Relaxed structures: amorphous SiO2/HfO2 with an oxide layer of 50% Mo and 50% Pa

Each slab has the added oxide between SiO2 below and HfO2 above. Learned potentials melted, quenched and relaxed it. DFT then relaxed only its middle, for up to 12 steps.

A slab (Hf24Mo4O118Pa4Si24), relaxed in r2SCAN:
174
Lattice="10.5 0 0 0 10.5 0 0 0 30" pbc="T T F"
O 9.739 0.756 5.072
O 1.187 9.284 5.201
O 9.006 8.667 5.399
O 8.738 3.546 5.498
O 8.251 6.157 5.483
Si 10.173 9.781 5.658
O 3.973 8.956 5.801
O 6.047 0.08 5.916
O 2.245 6.961 5.858
Si 9.345 2.083 5.982
O 5.645 2.652 6.008
O 3.972 4.904 6.007
O 6.487 8.022 6.069
Si 2.411 8.58 6.073
Si 8.047 7.609 6.196
Si 8.325 4.835 6.42
O 3.032 2.526 6.526
Si 5.438 9.182 6.476
O 0.265 2.458 6.648
Si 4.377 3.445 6.639
Si 6.451 1.424 6.72
O 8.058 1.578 6.842
Si 2.793 5.747 6.787
Si 1.647 2.975 7.28
O 1.712 4.614 7.258
O 6.914 4.845 7.267
O 10.213 9.863 7.279
O 9.506 5.06 7.533
O 2.159 9.079 7.609
O 8.411 7.379 7.805
O 3.34 6.514 8.099
O 5.422 9.258 8.119
O 4.755 3.789 8.2
O 0.404 7.352 8.202
Si 0.667 8.96 8.223
O 5.941 1.275 8.253
Si 9.608 6.411 8.431
Si 6.05 4.673 8.648
O 1.731 2.239 8.71
Si 5.152 0.09 9.029
O 3.617 0.546 9.189
O 5.622 6.128 9.206
Si 4.091 6.53 9.522
O 6.849 3.907 9.816
O 0.704 9.364 9.781
Si 2.626 1.613 9.87
O 9.47 6.046 9.968
O 1.141 4.491 10.338
O 3.958 7.894 10.438
O 5.656 10.374 10.531
O 3.332 2.875 10.6
O 3.528 5.478 10.63
O 9.258 3.601 10.841
Si 10.179 4.92 10.903
O 1.709 0.927 10.993
O 7.553 1.63 10.976
Si 7.695 3.238 11.019
Si 2.578 4.234 11.038
Si 1.019 9.983 11.252
Si 6.714 0.405 11.618
O 7.603 9.587 11.932
O 10.093 10.203 11.961
O 10.324 5.625 12.324
Mo 4.168 7.652 12.321
O 2.042 9.189 12.253
O 5.654 6.907 12.355
O 7.208 3.803 12.466
O 2.37 4.185 12.624
Si 8.913 9.609 12.88
O 6.034 0.907 13.002
O 4.438 9.087 13.334
O 3.137 6.545 13.374
O 9.342 8.179 13.458
O 9.308 2.844 13.817
Si 7.955 3.753 13.912
Si 2.595 5.07 13.947
O 1.076 0.744 13.99
Hf 9.92 6.433 14.044
O 8.514 0.066 14.149
Hf 2.659 10.132 14.055
O 8.432 5.238 14.376
O 1.178 5.448 14.674
O 3.873 1.114 14.926
O 3.626 4.256 14.879
Pa 6.194 0.777 15.126
O 7.002 3.064 15.055
Pa 10.025 1.394 15.198
O 1.972 8.984 15.415
O 1.305 2.772 15.75
O 10.153 6.944 16.236
O 7.512 7.932 16.282
Pa 3.358 2.76 16.426
O 7.908 0.994 16.592
O 5.544 10.132 16.568
O 9.371 3.033 16.658
Pa 0.278 4.608 16.809
O 10.332 10.454 16.775
O 5.495 2.251 16.985
O 8.266 5.313 17.043
O 4.832 6.05 17.009
Hf 0.927 8.524 17.025
O 2.301 4.676 17.088
Hf 7.39 3.205 17.305
Mo 8.332 7.069 17.471
O 2.287 7.1 17.615
O 3.163 1.099 17.793
Mo 3.592 5.889 18.131
Hf 8.735 0.206 18.325
O 1.015 2.436 18.305
O 9.573 8.463 18.327
Hf 5.235 0.388 18.551
O 1.545 9.529 18.61
O 3.819 4.067 18.726
O 10.472 5.188 18.696
O 6.785 4.233 18.82
O 7.265 7.126 18.9
Mo 1.564 0.964 19.044
O 7.989 2.005 18.965
O 7.046 9.876 19.026
O 4.07 9.526 19.145
O 10.352 0.455 19.601
O 4.156 6.632 19.672
O 5.263 1.868 19.961
O 2.477 1.545 20.415
O 1.432 7.077 20.366
Hf 7.158 3.284 20.469
Hf 0.173 8.654 20.464
Hf 3.752 3.262 20.604
Hf 3.549 8.34 20.605
Hf 7.36 8.334 20.59
Hf 0.142 5.478 20.66
O 9.313 7.059 20.698
O 8.878 4.28 21.042
O 5.439 4.216 21.149
O 1.967 4.367 21.054
O 5.497 8.922 21.132
O 1.941 9.492 21.143
O 8.839 9.553 21.063
O 0.173 2.975 22.736
O 3.697 2.976 22.739
O 7.186 2.973 22.742
O 0.188 8.226 22.735
O 3.707 8.227 22.732
O 7.197 8.225 22.737
O 0.188 0.254 22.928
O 3.693 0.255 22.926
O 7.191 0.255 22.934
O 0.19 5.501 22.934
O 3.695 5.502 22.935
O 7.191 5.504 22.941
Hf 1.94 4.395 23.219
Hf 5.443 4.389 23.228
Hf 8.937 4.389 23.225
Hf 1.942 9.644 23.212
Hf 5.444 9.64 23.216
Hf 8.939 9.639 23.218
Hf 0.184 1.727 24.319
Hf 3.689 1.726 24.32
Hf 7.187 1.726 24.327
Hf 0.194 6.978 24.321
Hf 3.698 6.98 24.32
Hf 7.196 6.98 24.327
O 1.938 0.586 24.738
O 5.435 0.58 24.743
O 8.94 0.58 24.745
O 1.932 3.025 24.686
O 5.437 3.023 24.705
O 8.931 3.023 24.703
O 1.944 5.839 24.744
O 8.946 5.833 24.749
O 1.948 8.278 24.684
O 5.448 8.277 24.695
O 8.944 8.276 24.698
O 5.443 5.835 24.752

A slab (Hf24Mo4O118Pa4Si24), relaxed in r2SCAN:
174
Lattice="10.5 0 0 0 10.5 0 0 0 30" pbc="T T F"
O 0.157 7.94 5.142
O 8.508 2.124 5.174
O 2.84 7.321 5.224
O 8 7.351 5.185
O 0.565 1.267 5.329
O 2.162 9.77 5.338
O 5.884 2.443 5.414
O 5.411 6.386 5.389
O 3.276 1.653 5.545
O 7.429 4.682 5.542
O 9.048 9.944 5.54
Si 1.643 8.293 5.721
Si 9.534 1 5.807
Si 7.337 3.072 5.848
Si 9.2 8.319 5.791
Si 6.974 6.236 5.861
Si 1.981 0.748 5.954
Si 3.934 6.487 6.083
O 3.195 5.057 6.309
Si 4.66 1.943 6.363
O 4.979 0.571 7.179
O 1.437 8.235 7.318
O 9.583 1.3 7.411
O 9.196 7.953 7.394
O 7.467 2.858 7.456
O 4.41 3.12 7.453
O 7.012 6.582 7.462
O 4.149 7.168 7.525
O 1.915 0.639 7.599
Si 3.121 4.091 7.596
O 1.792 3.168 7.728
O 7.395 0.229 8.026
Si 8.22 1.629 8.214
Si 2.646 7.699 8.297
Si 5.835 0.018 8.432
Si 8.152 7.243 8.422
Si 1.863 1.843 8.691
O 5.646 8.945 8.702
O 3.486 4.902 8.934
O 9.015 5.979 9.041
O 1.758 6.71 9.223
O 3.266 8.687 9.408
O 3.17 1.917 9.622
O 0.571 1.977 9.654
O 5.632 0.85 9.8
O 8.518 1.676 9.796
O 7.779 8.077 9.802
Si 4.774 8.308 9.921
O 4.975 6.689 10.219
Si 4.069 5.301 10.377
Si 9.335 5.449 10.536
Si 9.77 2.367 10.552
O 9.22 3.87 10.587
Si 1.632 6.558 10.834
O 4.512 3.846 11.003
Si 3.56 2.51 11.085
O 0.313 5.733 11.089
O 4.998 9.249 11.22
Si 5.428 0.329 11.316
O 2.893 5.733 11.388
Si 8.223 7.877 11.391
O 9.636 8.7 11.542
O 8.373 6.264 11.556
O 1.642 7.939 11.648
O 1.208 10.458 11.804
O 4.315 1.352 11.924
O 2.151 2.643 11.876
O 10.157 1.943 12.077
Si 0.589 9.015 12.174
O 6.686 0.442 12.298
Si 1.172 1.461 12.46
O 7.264 8.336 12.606
O 0.488 8.846 13.83
O 4.462 9.907 13.839
O 9.728 4.117 13.885
O 8.968 0.047 13.976
O 1.701 1.225 13.976
Pa 6.573 9.782 14.062
O 5.917 1.091 14.983
Pa 3.494 0.739 15.095
Mo 9.739 9.433 15.06
O 8.544 8.187 15.371
Mo 9.453 3.576 15.454
O 2.981 3.839 15.678
O 7.698 3.175 15.827
O 0.114 2.323 15.94
O 0.532 7.016 16.008
O 3.023 9.409 15.954
O 5.63 8.756 16.117
O 7.842 10.368 16.183
O 5.489 4.462 16.51
O 9.611 4.922 16.621
O 0.025 10.047 16.568
O 2.182 1.109 16.899
Hf 6.767 1.459 16.857
Mo 3.79 4.634 16.941
O 3.682 6.442 16.856
O 4.667 1.571 16.979
O 7.238 6.712 17.168
Hf 4.029 8.431 17.263
Hf 7.307 8.773 17.391
Mo 0.686 6.471 17.6
Hf 0.292 1.223 17.708
Pa 7.403 4.868 17.72
O 8.879 1.918 17.893
O 1.705 4.957 17.99
O 1.872 7.781 18.216
O 6.391 10.474 18.247
Hf 3.417 1.389 18.497
O 6.654 2.905 18.504
O 3.815 3.626 18.544
O 9.732 6.617 18.578
O 8.786 8.991 18.679
O 3.614 9.857 18.768
O 5.712 8.145 18.884
O 1.645 2.326 19.073
O 8.912 4.273 19.192
O 5.88 5.252 19.354
O 10.163 0.777 19.749
Hf 8.741 2.297 19.892
O 4.831 1.451 20.047
Hf 2.006 4.139 20.025
Hf 5.71 10.127 20.145
Hf 5.532 3.4 20.201
O 3.664 6.417 20.206
O 7.599 0.729 20.428
O 1.008 6.043 20.377
Pa 2.276 7.857 20.383
Hf 9.055 9.718 20.422
Hf 5.842 6.98 20.521
Hf 9.487 5.512 20.614
O 7.753 6.397 20.654
O 0.167 3.643 20.929
O 3.692 3.67 21.032
O 0.364 8.703 20.962
O 4.221 8.745 21.045
O 7.13 8.809 21.012
O 7.35 3.384 21.058
O 2.135 4.923 22.649
O 5.632 4.93 22.647
O 9.134 4.924 22.644
O 2.136 10.171 22.648
O 5.633 10.179 22.645
O 9.13 10.175 22.645
O 2.133 2.394 22.841
O 5.633 2.402 22.839
O 9.134 2.397 22.841
O 2.133 7.644 22.842
O 9.133 7.647 22.836
O 5.633 7.652 22.846
Hf 0.384 3.511 23.13
Hf 3.882 3.514 23.13
Hf 7.384 3.515 23.128
Hf 0.384 8.76 23.128
Hf 3.882 8.763 23.132
Hf 7.384 8.765 23.128
Hf 2.132 0.925 24.232
Hf 5.633 0.928 24.229
Hf 9.132 0.926 24.23
Hf 2.132 6.175 24.234
Hf 5.632 6.178 24.233
Hf 9.133 6.177 24.228
O 0.383 4.881 24.602
O 3.884 4.882 24.605
O 7.383 4.883 24.602
O 0.381 10.131 24.599
O 3.884 10.132 24.605
O 7.383 10.133 24.603
O 0.383 2.072 24.66
O 3.882 2.074 24.656
O 7.382 2.076 24.654
O 0.38 7.323 24.657
O 3.881 7.324 24.66
O 7.386 7.325 24.655

A slab (Hf24Mo4O118Pa4Si24), relaxed in r2SCAN:
174
Lattice="10.5 0 0 0 10.5 0 0 0 31" pbc="T T F"
O 2.934 7.616 5.335
O 2.021 5.082 5.488
O 2.283 10.496 5.703
O 10.009 3.853 5.853
O 4.697 5.555 5.893
Si 3.159 6.142 6.018
O 1.854 2.555 6.108
O 7.084 4.106 6.109
Si 2.674 8.983 6.216
Si 1.091 3.98 6.286
O 6.705 0.15 6.467
Si 2.622 1.268 6.686
O 4.266 1.364 6.674
Si 8.585 3.684 6.7
O 9.384 10.019 6.663
Si 6.032 5.204 6.783
O 4.204 9.258 6.794
O 8.49 2.088 7.043
O 6.965 6.523 7.036
O 1.292 8.655 7.048
Si 5.177 0.056 7.073
Si 8.154 0.487 7.194
O 9.471 7.399 7.266
Si 10.236 8.835 7.459
O 2.877 6.383 7.606
O 1.141 4.42 7.853
O 8.774 4.814 7.88
Si 8.352 6.4 7.899
O 2.164 1.002 8.246
O 5.543 4.683 8.256
O 5.476 10.496 8.636
Si 2.068 5.465 8.669
O 8.065 0.122 8.772
O 10.206 9.215 9.04
O 3.153 4.502 9.419
O 7.986 6.695 9.429
Si 4.741 4.429 9.593
Si 2.441 0.604 9.79
O 1.31 6.36 9.815
Si 8.987 9.886 9.901
O 5.344 2.995 9.962
O 2.483 9.482 10.02
Si 5.272 0.194 10.203
O 3.887 1.031 10.361
O 1.365 1.392 10.668
O 5.165 5.413 10.799
O 9.416 0.565 10.882
O 8.373 8.724 10.873
O 5.017 9.24 10.892
O 6.472 1.011 10.962
Si 8.304 7.101 10.957
Si 3.467 8.873 11.204
Si 6.096 2.55 11.303
O 3.198 7.285 11.29
Si 1.641 6.775 11.406
O 9.548 6.227 11.509
Si 0.142 1.191 11.699
O 7.112 3.826 11.697
Si 6.24 5.255 11.979
O 7.123 6.589 11.978
O 10.193 2.656 12.213
O 1.435 5.431 12.29
O 0.972 8.028 12.307
O 5.04 2.522 12.524
O 3.024 9.576 12.607
O 0.567 0.131 12.849
Pa 10.082 4.652 12.939
Si 1.509 9.348 13.176
O 5.503 4.967 13.407
Si 4.772 3.548 13.727
O 7.294 1.082 13.757
O 3.209 3.688 13.944
O 0.674 3.797 14.525
O 9.328 5.753 14.581
O 1.624 9.294 14.812
O 5.465 2.835 15.035
Si 2.08 3.184 14.977
O 8.332 3.25 14.978
O 2.031 1.58 15.174
Mo 7.098 1.97 15.162
O 8.674 8.736 15.616
O 2.428 3.783 16.431
O 2.813 6.89 16.366
Pa 2.158 0.002 16.544
O 7.141 0.759 16.506
Pa 8.816 5.08 16.503
O 4.222 0.199 16.559
O 7.162 6.352 16.567
O 10.253 0.27 16.819
Mo 9.459 9.202 17.031
O 6.888 3.487 17.207
O 9.89 3.405 17.283
O 0.391 8.185 17.307
O 0.535 5.747 17.536
Mo 1.988 6.949 17.816
Hf 5.676 0.048 17.889
O 1.892 1.57 18.146
Pa 1.276 3.613 18.133
O 2.669 8.773 18.133
O 5.729 8.633 18.156
Hf 6.687 6.899 18.409
O 2.88 5.394 18.498
O 8.374 8.838 18.517
O 8.431 5.673 18.571
O 4.553 2.632 18.749
Mo 6.17 3.377 18.787
O 5.592 5.19 18.816
O 6.894 1.465 19.09
O 4.284 0.194 19.322
O 7.546 3.66 20.018
O 2.149 7.229 19.958
O 10.137 3.716 20.097
O 2.336 3.501 20.163
Hf 3.533 8.927 20.186
O 9.642 0.174 20.272
Hf 3.797 5.327 20.337
O 9.997 6.995 20.346
O 4.743 7.108 20.336
Hf 3.413 1.668 20.41
Hf 8.485 1.841 20.442
O 7.428 7.085 20.436
Hf 8.796 5.326 20.589
Hf 8.935 8.719 20.584
O 2.183 10.481 20.639
O 4.993 3.942 21.09
O 5.272 9.457 21.287
Hf 0.911 3.698 21.742
Hf 1.1 7.11 21.711
O 0.117 8.863 21.8
Hf 0.589 0.307 21.919
O 7.454 1.191 21.863
O 2.416 5.354 21.922
Hf 6.02 7.666 21.887
O 4.495 1.514 22.081
O 1.989 1.968 22.086
O 9.931 2.087 22.145
O 2.896 8.376 22.118
O 7.723 9.089 22.127
O 7.679 4.791 22.247
O 10.24 5.368 22.218
Hf 5.91 0.221 22.904
Hf 5.883 3.992 23.012
O 4.965 6.006 22.964
O 7.355 7.098 23.435
O 5.336 8.64 23.623
O 1.808 10.448 23.622
O 1.444 3.804 23.747
O 9.819 10.423 23.745
O 6.695 2.41 23.834
O 1.662 7.064 23.762
Hf 3.02 1.812 23.884
Hf 8.626 1.669 24.036
O 4.068 3.63 24.037
Hf 8.659 5.492 24.002
O 9.705 7.282 24
Hf 2.962 5.425 24.061
Hf 3.251 8.849 24.07
O 9.314 3.588 24.241
O 4.247 0.273 24.308
O 7.318 0.085 24.405
Hf 8.322 8.791 24.407
O 6.75 5.005 24.781
Hf 5.876 6.869 24.86
O 3.881 7.015 25.122
Hf 0.627 0.022 25.335
Hf 0.451 3.637 25.441
O 1.839 1.853 25.547
Hf 0.565 7.175 25.46
O 9.835 1.672 25.729
O 1.92 8.9 25.701
O 1.831 5.279 25.77
O 9.855 5.463 25.782
O 7.152 7.995 25.812
O 9.893 8.932 25.885

A slab (Hf24Mo4O118Pa4Si24), relaxed in r2SCAN:
174
Lattice="10.5 0 0 0 10.5 0 0 0 30" pbc="T T F"
O 0.076 7.246 5.036
O 2.615 6.814 5.212
O 3.907 4.44 5.617
O 7.717 6.801 5.566
O 5.443 2.107 5.703
O 1.752 9.341 5.678
O 6.523 4.466 5.754
Si 1.427 7.761 5.788
O 3.986 0.092 5.862
O 5.176 6.732 5.854
Si 3.738 6.014 6.045
Si 9.23 7.217 5.965
O 6.92 10.473 6.048
Si 5.208 3.607 6.18
O 9.103 8.836 6.151
Si 6.545 5.991 6.321
Si 5.449 0.635 6.382
Si 2.524 10.424 6.61
O 1.488 1.186 6.836
Si 8.323 10.082 6.819
O 9.348 0.839 7.021
O 10.342 3.313 7.05
O 9.539 5.99 7.01
O 1.266 7.563 7.404
Si 0.108 1.765 7.53
O 3.376 6.123 7.63
O 5.057 3.62 7.796
Si 10.142 4.735 7.83
O 5.37 0.556 8.002
O 6.45 5.825 7.972
O 2.964 9.984 8.129
O 7.96 9.428 8.245
O 1.083 5.178 8.441
Si 2.001 6.512 8.401
O 9.076 4.379 8.924
Si 5.653 4.68 8.859
Si 4.172 0.146 9.007
O 0.17 1.817 9.086
O 3.311 1.388 9.71
O 2.317 7.204 9.786
O 6.761 4.013 9.88
O 4.425 5.036 9.867
Si 8.353 9.322 9.869
O 9.177 7.936 10.202
Si 8.323 4.128 10.288
O 4.723 9.812 10.271
O 9.236 0.115 10.389
Si 9.987 1.559 10.509
O 8.911 2.725 10.913
O 7.075 9.173 10.851
Si 2.513 1.75 11.088
O 8.65 5.438 11.181
O 0.881 1.696 11.336
Si 3.885 4.611 11.341
O 3.002 3.256 11.418
Si 9.411 6.855 11.414
Si 2.034 7.002 11.357
O 0.499 6.565 11.534
Si 5.763 9.855 11.533
O 6.244 0.884 11.943
O 2.992 5.832 11.916
O 2.387 8.411 12.039
O 2.939 0.585 12.158
O 5.185 4.407 12.252
Si 2.176 9.806 12.798
O 8.972 7.406 12.883
O 5.217 9.237 12.93
O 0.583 10.017 13.005
Si 6.849 1.283 13.393
O 6.954 2.894 13.509
Si 6.178 4.334 13.481
O 7.243 5.559 13.454
O 8.319 0.611 13.685
O 1.04 3.712 14.075
O 2.92 9.664 14.257
O 5.862 0.669 14.568
Mo 8.481 6.515 14.588
Pa 9.775 9.938 14.652
O 5.321 4.424 14.861
Mo 4.637 9.777 14.886
O 10.168 6.142 15.016
O 8.183 8.129 15.229
O 0.586 1.175 15.275
O 0.642 8.608 15.285
Mo 0.974 2.943 15.56
O 5.068 8.178 15.613
O 7.856 5.406 15.904
O 9.412 2.909 16.012
O 2.66 2.858 16.177
O 4.099 10.471 16.388
Hf 6.267 4.279 16.508
O 6.88 2.3 16.611
O 8.85 0.279 16.756
O 2.817 6.041 16.785
Pa 0.9 7.06 16.797
O 0.748 4.277 17.003
Mo 8.533 2.079 17.265
Hf 4.319 7.272 17.355
O 5.89 6.022 17.51
O 2.4 8.506 17.493
O 9.973 8.316 17.623
O 4.839 3.778 17.884
Pa 2.61 3.856 18.209
O 8.086 3.571 18.492
O 9.861 1.768 18.622
O 2.222 1.804 18.676
O 4.595 8.742 18.794
Hf 2.774 10.11 18.755
Pa 9.358 9.884 18.897
O 0.561 6.298 18.959
O 7.49 0.85 19.059
O 7.529 8.698 19.075
O 4.07 6.23 19.181
O 4.436 0.71 19.272
O 0.845 10.342 19.356
Hf 5.718 4.955 19.462
O 7.712 5.818 19.497
Hf 9.589 4.751 19.564
Hf 6.019 9.987 19.636
O 0.946 3.763 19.717
O 3.689 3.817 20.12
O 2.485 8.686 20.345
Hf 0.674 1.853 20.398
O 6.134 3.268 20.535
O 9.568 8.476 20.586
Hf 7.797 2.132 20.687
Hf 0.857 7.354 20.714
Hf 7.739 7.393 20.701
Hf 4.128 7.484 20.749
Hf 4.3 2.082 20.765
O 9.341 3.348 20.926
O 9.436 0.76 21.08
O 5.943 8.59 21.06
O 6.053 0.821 21.236
O 2.481 1.13 21.189
O 9.612 6.048 21.174
O 5.824 6.088 21.172
O 2.467 6.268 21.264
O 0.731 2.031 22.845
O 4.222 2.03 22.845
O 7.728 2.026 22.843
O 0.734 7.278 22.826
O 4.217 7.278 22.827
O 7.728 7.272 22.824
O 0.729 4.748 23.038
O 4.229 4.749 23.038
O 7.729 4.744 23.029
O 0.732 10.002 23.028
O 4.228 10.003 23.028
O 7.729 9.998 23.021
Hf 2.479 0.622 23.326
Hf 5.98 0.616 23.32
Hf 9.481 0.616 23.321
Hf 2.479 5.866 23.317
Hf 5.98 5.86 23.312
Hf 9.479 5.859 23.312
Hf 0.729 3.279 24.432
Hf 4.229 3.279 24.432
Hf 7.729 3.277 24.428
Hf 0.731 8.526 24.413
Hf 4.228 8.527 24.413
Hf 7.73 8.524 24.408
O 2.478 1.983 24.808
O 5.979 1.981 24.798
O 9.479 1.979 24.8
O 9.476 4.424 24.85
O 2.478 7.233 24.791
O 5.978 7.231 24.778
O 9.48 7.229 24.78
O 2.479 9.676 24.844
O 5.981 9.672 24.84
O 9.478 9.669 24.838
O 2.479 4.428 24.851
O 5.982 4.425 24.851

A slab (Hf24Mo4O118Pa4Si24), relaxed in r2SCAN:
174
Lattice="10.5 0 0 0 10.5 0 0 0 30" pbc="T T F"
O 3.287 2.171 5.126
O 3.533 9.895 5.07
O 1.272 0.677 5.159
O 3.229 7.18 5.419
O 9.991 2.781 5.513
O 2.45 4.68 5.636
Si 2.821 0.724 5.673
O 5.011 3.895 5.814
O 9.232 0.253 5.862
Si 0.002 1.269 5.92
O 7.404 2.807 5.969
Si 3.462 3.5 6.033
Si 3.416 8.642 6.1
Si 2.376 6.126 6.331
Si 8.826 3.444 6.441
O 8.62 5.064 6.54
O 0.836 6.633 6.493
Si 6.089 3.212 6.817
O 1.993 8.897 6.896
O 4.726 8.61 7.034
O 7.237 9.408 6.987
O 6.768 6.92 7.233
Si 8.752 9.887 7.162
O 3.221 0.674 7.279
O 9.786 8.64 7.334
Si 0.744 7.982 7.423
O 0.48 1.343 7.479
O 5.498 1.942 7.639
O 3.233 3.182 7.632
Si 7.53 5.58 7.655
Si 6.188 8.374 7.651
O 3.021 6.167 7.846
O 6.457 4.384 7.868
O 9.069 2.975 7.983
Si 3.953 1.817 8.181
O 8.807 0.345 8.481
Si 9.789 1.639 8.54
O 1.041 7.506 8.951
O 8.413 5.762 9.057
Si 2.566 6.981 9.191
O 6.022 8.586 9.271
O 3.433 8.328 9.379
O 3.746 1.695 9.736
O 10.405 1.686 9.989
Si 4.732 8.671 10.279
O 2.728 6.103 10.524
Si 9.025 5.587 10.554
O 10.247 4.503 10.79
O 4.485 10.095 10.986
Si 3.484 0.85 11.086
O 9.598 7.064 11.054
O 1.911 0.433 11.176
Si 0.394 0.974 11.344
O 4.957 5.011 11.409
O 4.752 7.548 11.446
O 7.781 5.229 11.547
Si 3.863 6.192 11.694
O 10.007 10.15 11.736
O 6.59 2.795 11.826
Si 0.47 3.811 12.127
O 2.12 3.861 12.151
O 3.789 1.799 12.335
Mo 10.063 8.36 12.302
O 0.177 2.208 12.361
Mo 6.399 4.332 12.438
O 6.643 9.03 12.768
O 1.152 8.108 12.913
Si 3.245 3.102 13.115
O 3.184 6.193 13.154
O 10.242 4.58 13.339
O 4.619 3.885 13.603
O 9.082 8.123 13.638
O 5.982 6.416 13.736
Mo 5.761 8.213 13.954
O 3.988 8.664 13.978
O 7.149 4.267 14.116
O 5.909 0.769 14.334
O 2.456 2.673 14.448
Pa 2.555 7.246 14.947
O 0.751 6.373 15.221
Pa 9.555 4.953 15.309
Pa 5.388 4.847 15.628
O 6.382 8.657 15.578
Si 2.18 3.379 15.892
O 3.1 4.754 15.932
O 4.586 6.833 15.944
Mo 5.541 1.05 15.966
O 0.608 3.8 15.987
O 5.151 2.872 16.218
O 8.864 6.755 16.237
O 4.299 10.483 16.445
O 8.217 3.723 16.466
O 2.468 8.386 16.727
O 9.735 1.379 16.935
O 2.503 2.296 17.014
O 10.214 9.058 17.049
O 6.98 0.97 17.067
O 6.436 5.678 17.315
Hf 5.855 7.696 17.42
Si 9.125 7.87 17.36
O 7.757 8.707 17.625
Si 10.232 0.075 17.681
Hf 8.198 2.373 17.886
O 1.158 0.257 18.451
O 4.108 6.838 18.822
O 9.403 7.038 18.761
Pa 2.688 8.88 18.778
O 5.243 9.059 18.757
O 9.228 0.076 19.013
Hf 2.588 2.132 18.958
O 3.908 3.747 19.012
O 1.379 3.836 19.005
O 9.244 3.827 18.956
O 1.52 7.056 18.973
O 3.542 0.334 19.153
O 6.754 3.453 19.163
O 6.877 7.219 19.308
Hf 7.751 5.308 19.355
Hf 2.6 5.391 19.444
Hf 7.584 9.308 19.648
O 6.735 0.611 19.832
Hf 5.023 0.02 20.548
Hf 5.229 3.693 20.508
Hf 10.482 3.662 20.538
Hf 0.047 7.193 20.518
O 1.082 9.014 20.46
Hf 0.025 0.31 20.633
O 1.272 1.887 20.57
Hf 5.261 7.214 20.58
O 6.359 5.377 20.805
O 1.135 5.468 20.892
O 9.084 5.472 20.946
O 3.738 8.765 20.926
O 4.202 1.946 20.978
O 3.873 5.394 21.026
O 9.082 8.875 21
O 9.272 1.933 21.059
O 6.296 8.903 21.145
O 10.283 0.149 22.681
O 5.031 0.159 22.667
O 5.032 3.656 22.667
O 10.285 3.651 22.683
O 5.033 7.158 22.663
O 10.284 7.153 22.684
O 2.504 0.153 22.862
O 7.756 0.162 22.874
O 2.507 3.656 22.865
O 7.758 3.659 22.872
O 2.504 7.156 22.861
O 7.76 7.161 22.872
Hf 3.624 1.905 23.148
Hf 3.623 5.408 23.148
Hf 3.623 8.906 23.146
Hf 8.875 1.909 23.168
Hf 8.875 5.409 23.168
Hf 8.874 8.911 23.166
Hf 1.042 0.151 24.261
Hf 6.283 0.161 24.256
Hf 1.044 3.652 24.263
Hf 6.285 3.66 24.255
Hf 1.043 7.154 24.262
Hf 6.285 7.16 24.252
O 4.993 1.912 24.624
O 10.252 1.902 24.636
O 4.992 5.413 24.622
O 10.247 5.401 24.641
O 4.992 8.91 24.62
O 10.247 8.909 24.64
O 2.194 1.902 24.68
O 7.435 1.912 24.69
O 2.19 5.407 24.68
O 7.432 5.41 24.685
O 2.191 8.9 24.68
O 7.432 8.912 24.686
